Relaxed crystal structures

Au2SnO4 (I-4m2), relaxed in r2SCAN+rVV10:
{"group": "I-4m2", "cell": {"a": 3.918, "c": 15.147}, "sites": [["Au", "4e", 0, 0, 0.0826], ["Sn", "2c", 0, 0.5, 0.25], ["O", "4e", 0, 0, 0.2205], ["O", "4f", 0, 0.5, 0.1089]]}

Au2SnO4 (P2/m), relaxed in r2SCAN+rVV10:
{"group": "P2/m", "cell": {"a": 6.36, "b": 3.118, "c": 6.275, "beta": 101.79}, "sites": [["Sn", "1a", 0, 0, 0], ["Au", "1e", 0.5, 0.5, 0], ["Au", "1f", 0, 0.5, 0.5], ["O", "2n", 0.0927, 0.5, 0.2101], ["O", "2m", 0.3009, 0, 0.9109]]}

Au2SnO4 (Amm2), relaxed in r2SCAN+rVV10:
{"group": "Amm2", "cell": {"a": 3.125, "b": 19.009, "c": 6.78}, "sites": [["Sn", "2a", 0, 0, 0], ["Sn", "2b", 0.5, 0, 0.5005], ["O", "2a", 0, 0, 0.3058], ["O", "2a", 0, 0, 0.6934], ["O", "4e", 0.5, 0.0689, -0.0083], ["Au", "4e", 0.5, 0.1707, 0.0734], ["O", "4e", 0.5, 0.2707, 0.1636], ["Au", "4d", 0, 0.3309, 0.0754], ["O", "4e", 0.5, 0.3907, -0.0086]]}

Au2SnO4 (Amm2), relaxed in r2SCAN+rVV10:
{"group": "Amm2", "cell": {"a": 3.124, "b": 94.147, "c": 6.762}, "sites": [["Sn", "2a", 0, 0, -0.0004], ["Sn", "2b", 0.5, 0, 0.5], ["O", "2a", 0, 0, 0.3046], ["O", "2a", 0, 0, 0.6948], ["O", "4e", 0.5, 0.014, -0.0013], ["Sn", "4e", 0.5, 0.0359, 0.001], ["Sn", "4d", 0, 0.0359, 0.5003], ["O", "4d", 0, 0.0357, 0.1958], ["O", "4d", 0, 0.0361, 0.8052], ["O", "4e", 0.5, 0.0219, 0.5019], ["O", "4e", 0.5, 0.05, 0.4961], ["Sn", "4d", 0, 0.0719, 0.0047], ["Sn", "4e", 0.5, 0.0719, 0.506], ["O", "4d", 0, 0.0728, 0.3106], ["O", "4d", 0, 0.0713, 0.6992], ["O", "4e", 0.5, 0.0578, 0.0094], ["O", "4e", 0.5, 0.0857, 0.989], ["Au", "4e", 0.5, 0.1054, 0.1022], ["O", "4e", 0.5, 0.1247, 0.2252], ["Au", "4d", 0, 0.1368, 0.1342], ["O", "4e", 0.5, 0.1488, 1.041], ["Au", "4e", 0.5, 0.1681, 0.167], ["O", "4e", 0.5, 0.1873, 0.2965], ["Au", "4d", 0, 0.1995, 0.2077], ["O", "4e", 0.5, 0.2114, 1.1123], ["Au", "4e", 0.5, 0.2314, 0.2126], ["O", "4e", 0.5, 0.2513, 0.3211], ["Au", "4d", 0, 0.2634, 0.2281], ["O", "4e", 0.5, 0.275, 1.1281], ["Au", "4e", 0.5, 0.2958, 0.1964], ["O", "4e", 0.5, 0.3163, 0.2759], ["Au", "4d", 0, 0.3282, 0.1799], ["O", "4e", 0.5, 0.3399, 1.0791], ["Au", "4e", 0.5, 0.3609, 0.1307], ["O", "4e", 0.5, 0.3818, 0.1907], ["Au", "4d", 0, 0.3938, 0.1005], ["O", "4e", 0.5, 0.4059, 1.0159]]}

AuO (P21/c), no spin, relaxed in r2SCAN+rVV10:
{"group": "P2_1/c", "cell": {"a": 5.929, "b": 3.676, "c": 5.634, "beta": 110.5}, "sites": [["Au", "2a", 0, 0, 0], ["Au", "2d", 0.5, 0, 0.5], ["O", "4e", 0.3042, 0.2808, 0.1921]]}

Au2SnO4 (C2/c), relaxed in r2SCAN+rVV10:
{"group": "C2/c", "cell": {"a": 10.194, "b": 8.139, "c": 5.294, "beta": 120.36}, "sites": [["Sn", "4e", 0, 0.1094, 0.25], ["Au", "4c", 0.25, 0.25, 0], ["Au", "4b", 0, 0.5, 0], ["O", "8f", 0.1282, 0.0704, 0.0521], ["O", "8f", 0.1168, 0.2873, 0.56]]}

Au2SnO4 (P-1), relaxed in r2SCAN+rVV10:
{"group": "P-1", "cell": {"a": 6.509, "b": 3.224, "c": 4.987, "alpha": 102.38, "beta": 113.24, "gamma": 93.9}, "sites": [["Sn", "1a", 0, 0, 0], ["Au", "2i", 0.5874, 0.2747, 0.3411], ["O", "2i", 0.2993, 0.1104, 0.9613], ["O", "2i", 0.1118, 0.6062, 0.2992]]}

Au2SnO4 (P1), relaxed in r2SCAN+rVV10:
{"group": "P1", "cell": {"a": 6.736, "b": 3.16, "c": 9.243, "alpha": 92.32, "beta": 96.66, "gamma": 89.07}, "sites": [["Sn", "1a", 0, 0, 0], ["Sn", "1a", 0.4972, 0.5051, 0.0086], ["O", "1a", 0.3016, 1.0064, 0.9797], ["O", "1a", 0.698, 0.003, 0.0246], ["O", "1a", 0.05, 0.5122, 0.1462], ["O", "1a", 0.9566, 0.4865, 0.8618], ["O", "1a", 0.4813, 0.5947, 0.2285], ["O", "1a", 0.5052, 0.4775, 0.7849], ["Au", "1a", 0.2421, 0.4682, 0.3309], ["Au", "1a", 0.7482, 0.4506, 0.3396], ["O", "1a", 0.0182, 0.2874, 0.4376], ["O", "1a", 0.4373, 0.4472, 0.5103], ["Au", "1a", 0.9995, 0.4153, 0.6495], ["Au", "1a", 0.4554, 0.9626, 0.6508]]}

Au2SnO4 (Pc), relaxed in r2SCAN+rVV10:
{"group": "Pc", "cell": {"a": 5.782, "b": 25.216, "c": 5.667, "beta": 111.97}, "sites": [["O", "2a", 0.653, 0.0122, 0.847], ["O", "2a", 0.1508, 0.0105, 0.3408], ["Sn", "2a", 0.002, 0.0479, -0.0034], ["Sn", "2a", 0.4978, 0.0462, 0.4894], ["O", "2a", 0.3534, 0.0831, 0.1368], ["O", "2a", 0.8432, 0.0822, 0.6458], ["O", "2a", 0.348, 0.106, 0.6253], ["O", "2a", 0.8545, 0.1074, 0.1506], ["Sn", "2a", -0.0084, 0.14, 0.5065], ["Sn", "2a", 0.5027, 0.1434, -0.018], ["O", "2a", 0.6682, 0.1835, 0.3319], ["O", "2a", 0.1666, 0.178, 0.8265], ["O", "2a", 0.6826, 0.196, 0.8331], ["Au", "2a", 0.9864, 0.2406, 0.0361], ["Au", "2a", 0.5032, 0.2332, 0.5072], ["O", "2a", 0.3187, 0.2785, 0.2047], ["O", "2a", 0.3107, 0.2714, 0.6824], ["Au", "2a", 0.0023, 0.3129, 0.4875], ["Au", "2a", 0.5021, 0.3114, -0.0012], ["O", "2a", 0.6931, 0.3557, 0.302], ["O", "2a", 0.6959, 0.3434, 0.8022], ["Au", "2a", 0.0014, 0.3868, -0.0035], ["Au", "2a", 0.4996, 0.3872, 0.4979], ["O", "2a", 0.3042, 0.431, 0.1925], ["O", "2a", 0.305, 0.4186, 0.6938], ["Au", "2a", 0.0002, 0.4624, 0.4989], ["Au", "2a", 0.5004, 0.4624, -0.0014], ["O", "2a", 0.6959, 0.5062, 0.3038]]}

Au2SnO4 (C2), relaxed in r2SCAN+rVV10:
{"group": "C2", "cell": {"a": 84.238, "b": 3.24, "c": 6.735, "beta": 94.02}, "sites": [["Sn", "2a", 0, 0.0003, 0], ["Sn", "2b", 0, 0.5, 0.5], ["O", "4c", 0.9997, 0, 0.3058], ["O", "4c", 0.0153, 0.5003, 0.0173], ["O", "4c", 0.0245, 0.4995, 0.5158], ["Sn", "4c", 0.0395, 0.5008, 0.032], ["Sn", "4c", 0.04, -0.0011, 0.5338], ["O", "4c", 0.0402, 0.0007, 0.2272], ["O", "4c", 0.0391, 0.0006, 0.839], ["O", "4c", 0.0554, 0.4981, 0.5574], ["O", "4c", 0.0638, 0.5067, 0.037], ["Sn", "4c", 0.0789, 0.0123, 0.0662], ["Sn", "4c", 0.08, 0.4935, 0.5618], ["O", "4c", 0.0776, -0.0068, 0.37], ["O", "4c", 0.0812, -0.0038, 0.7619], ["O", "4c", 0.0942, 0.5228, 0.1069], ["O", "4c", 0.1042, 0.3789, 0.5352], ["Au", "4c", 0.1147, 0.5185, 0.2837], ["Au", "4c", 0.1171, 0.5891, 0.7813], ["O", "4c", 0.1245, 0.7973, 0.057], ["O", "4c", 0.1372, 0.36, 0.38], ["Au", "4c", 0.1456, 0.0689, 0.1406], ["Au", "4c", 0.1453, 0.0827, 0.64], ["O", "4c", 0.1537, 0.8048, 0.9003], ["O", "4c", 0.1676, 0.3049, 0.203], ["Au", "4c", 0.1756, 0.5776, 0.9624], ["Au", "4c", 0.1752, 0.5827, 0.4625], ["O", "4c", 0.1831, 0.8564, 0.7223], ["O", "4c", 0.1978, 0.3553, 0.0194], ["Au", "4c", 0.2054, 0.0755, 0.7785], ["Au", "4c", 0.2052, 0.0738, 0.2787], ["O", "4c", 0.2128, 0.7935, 0.5381], ["O", "4c", 0.2276, 0.2942, 0.8336], ["Au", "4c", 0.2351, 0.576, 0.5929], ["Au", "4c", 0.2351, 0.5763, 0.093], ["O", "4c", 0.2426, 0.8582, 0.3524]]}

Au2SnO4 (P21), relaxed in r2SCAN+rVV10:
{"group": "P2_1", "cell": {"a": 3.126, "b": 6.761, "c": 18.948, "beta": 90.47}, "sites": [["Au", "2a", 0.0256, 0, 0.2588], ["Au", "2a", 0.0686, 1.0102, 0.5793], ["Au", "2a", 0.4484, 0.5112, 0.58], ["Au", "2a", 0.4607, 0.5011, 0.2612], ["Sn", "2a", 0.0011, 0.5736, 0.0905], ["Sn", "2a", 0.4942, 0.5733, 0.9118], ["O", "2a", 0.0058, 0.2683, 0.0907], ["O", "2a", 0.0055, 0.8792, 0.0889], ["O", "2a", 0.4296, 0.4134, 0.3618], ["O", "2a", 0.4338, 0.6066, 0.4798], ["O", "2a", 0.4695, 0.4159, 0.6801], ["O", "2a", 0.4786, 0.5797, 0.8017], ["O", "2a", 0.4971, 0.0821, 0.8411], ["O", "2a", 0.4991, 0.5741, 0.0201]]}
